Relaxed structures from a DFT study of the reaction Mo(CH2CHCH2)Cp(CO)2* → Mo(CH2CHCH)Cp(CO)2* + H* on Mo(110) precovered with 2.9 CH2CHCH2 per nm²

They can include metastable forms and reference structures, such as a clean host or a free molecule. Learned potentials proposed many of the starting structures, and made any amorphous part.

A slab (C15H25Mo100), relaxed in rev-vdW-DF2 with the first 50 atoms held:
140
Lattice="13.6343 0 0 -4.5448 12.8545 0 0 0 25" pbc="T T F"
Mo 0 0 6
Mo 2.727 0 6
Mo 5.454 0 6
Mo 8.181 0 6
Mo 10.907 0 6
Mo -0.909 2.571 6
Mo 1.818 2.571 6
Mo 4.545 2.571 6
Mo 7.272 2.571 6
Mo 9.998 2.571 6
Mo -1.818 5.142 6
Mo 0.909 5.142 6
Mo 3.636 5.142 6
Mo 6.363 5.142 6
Mo 9.089 5.142 6
Mo -2.727 7.713 6
Mo 0 7.713 6
Mo 2.727 7.713 6
Mo 5.454 7.713 6
Mo 8.181 7.713 6
Mo -3.636 10.284 6
Mo -0.909 10.284 6
Mo 1.818 10.284 6
Mo 4.545 10.284 6
Mo 7.272 10.284 6
Mo 0.909 1.286 8.226
Mo 3.636 1.286 8.226
Mo 6.363 1.286 8.226
Mo 9.089 1.286 8.226
Mo 11.816 1.286 8.226
Mo 0 3.856 8.226
Mo 2.727 3.856 8.226
Mo 5.454 3.856 8.226
Mo 8.181 3.856 8.226
Mo 10.907 3.856 8.226
Mo -0.909 6.427 8.226
Mo 1.818 6.427 8.226
Mo 4.545 6.427 8.226
Mo 7.272 6.427 8.226
Mo 9.999 6.427 8.226
Mo -1.818 8.998 8.226
Mo 0.909 8.998 8.226
Mo 3.636 8.998 8.226
Mo 6.363 8.998 8.226
Mo 9.089 8.998 8.226
Mo -2.727 11.569 8.226
Mo 0 11.569 8.226
Mo 2.727 11.569 8.226
Mo 5.454 11.569 8.226
Mo 8.181 11.569 8.226
Mo 2.74 0.014 10.439
Mo 5.45 0.004 10.431
Mo 1.795 2.56 10.433
Mo 7.265 2.565 10.441
Mo 9.095 5.146 10.44
Mo 11.821 5.121 10.448
Mo -0.005 7.693 10.428
Mo 8.188 7.705 10.444
Mo 10.9 7.707 10.448
Mo 9.996 10.271 10.441
Mo 6.356 12.853 10.427
Mo 8.188 0.002 10.461
Mo 13.621 0.006 10.499
Mo -0.895 2.593 10.466
Mo 4.522 2.578 10.483
Mo 10.012 2.556 10.484
Mo 0.933 5.136 10.5
Mo 6.37 5.134 10.453
Mo 3.644 5.157 10.463
Mo 2.715 7.706 10.496
Mo 5.457 7.717 10.462
Mo -0.908 10.288 10.471
Mo 1.848 10.283 10.458
Mo 4.562 10.272 10.454
Mo 7.289 10.279 10.457
Mo 0.922 1.224 12.602
Mo 3.688 1.235 12.578
Mo 6.37 1.276 12.6
Mo 9.061 1.35 12.631
Mo 5.526 3.79 12.594
Mo 8.198 3.86 12.593
Mo 10.879 3.907 12.596
Mo 4.568 6.33 12.603
Mo -0.873 6.417 12.58
Mo 7.327 6.392 12.593
Mo 10.016 6.45 12.591
Mo 6.426 8.88 12.615
Mo -1.824 9.007 12.581
Mo 9.138 9.023 12.65
Mo 0.014 11.529 12.637
Mo 5.471 11.53 12.582
Mo 2.705 11.605 12.552
Mo 8.122 11.556 12.584
Mo 0.054 3.837 12.686
Mo 2.706 3.83 12.735
Mo 1.806 6.492 12.657
Mo 0.87 8.985 12.71
Mo 3.723 9.044 12.727
Mo -2.683 11.571 12.746
Mo 11.803 1.256 12.763
C 3.165 5.451 14.397
C 3.949 10.724 14.364
C 9.374 10.836 14.388
C 11.816 2.984 14.471
C 0.267 7.522 14.546
C -0.371 8.86 14.482
C 1.614 0.098 14.614
C 10.291 1.007 14.587
H 10.896 3.66 14.638
C 5.073 8.551 14.584
C 0.414 10.09 14.636
H 4.971 11.182 14.588
H 9.406 1.723 14.695
C 1.483 3.66 14.73
H 4.174 5.785 14.744
H -0.535 6.736 14.693
H -1.484 8.897 14.693
H 6.056 9.11 14.716
H 8.421 11.42 14.651
H 0.645 0.655 14.751
H 2.405 6.183 14.769
H 9.269 9.806 14.819
H -0.222 10.996 14.799
H 3.167 11.393 14.8
C 11.563 1.617 14.921
C 2.881 4.072 14.857
C 3.907 9.351 14.875
C -3.044 11.519 14.876
H -0.976 3.449 14.999
H 0.765 4.471 14.984
H 10.105 0.079 15.135
H 2.452 0.585 15.131
H 5.139 7.582 15.088
H 1.245 2.725 15.244
H 1.266 10.094 15.326
H 0.986 7.364 15.366
H 3.576 3.555 15.521
H 3.152 9.03 15.597
H -2.406 11.034 15.62
H 12.205 1.163 15.681
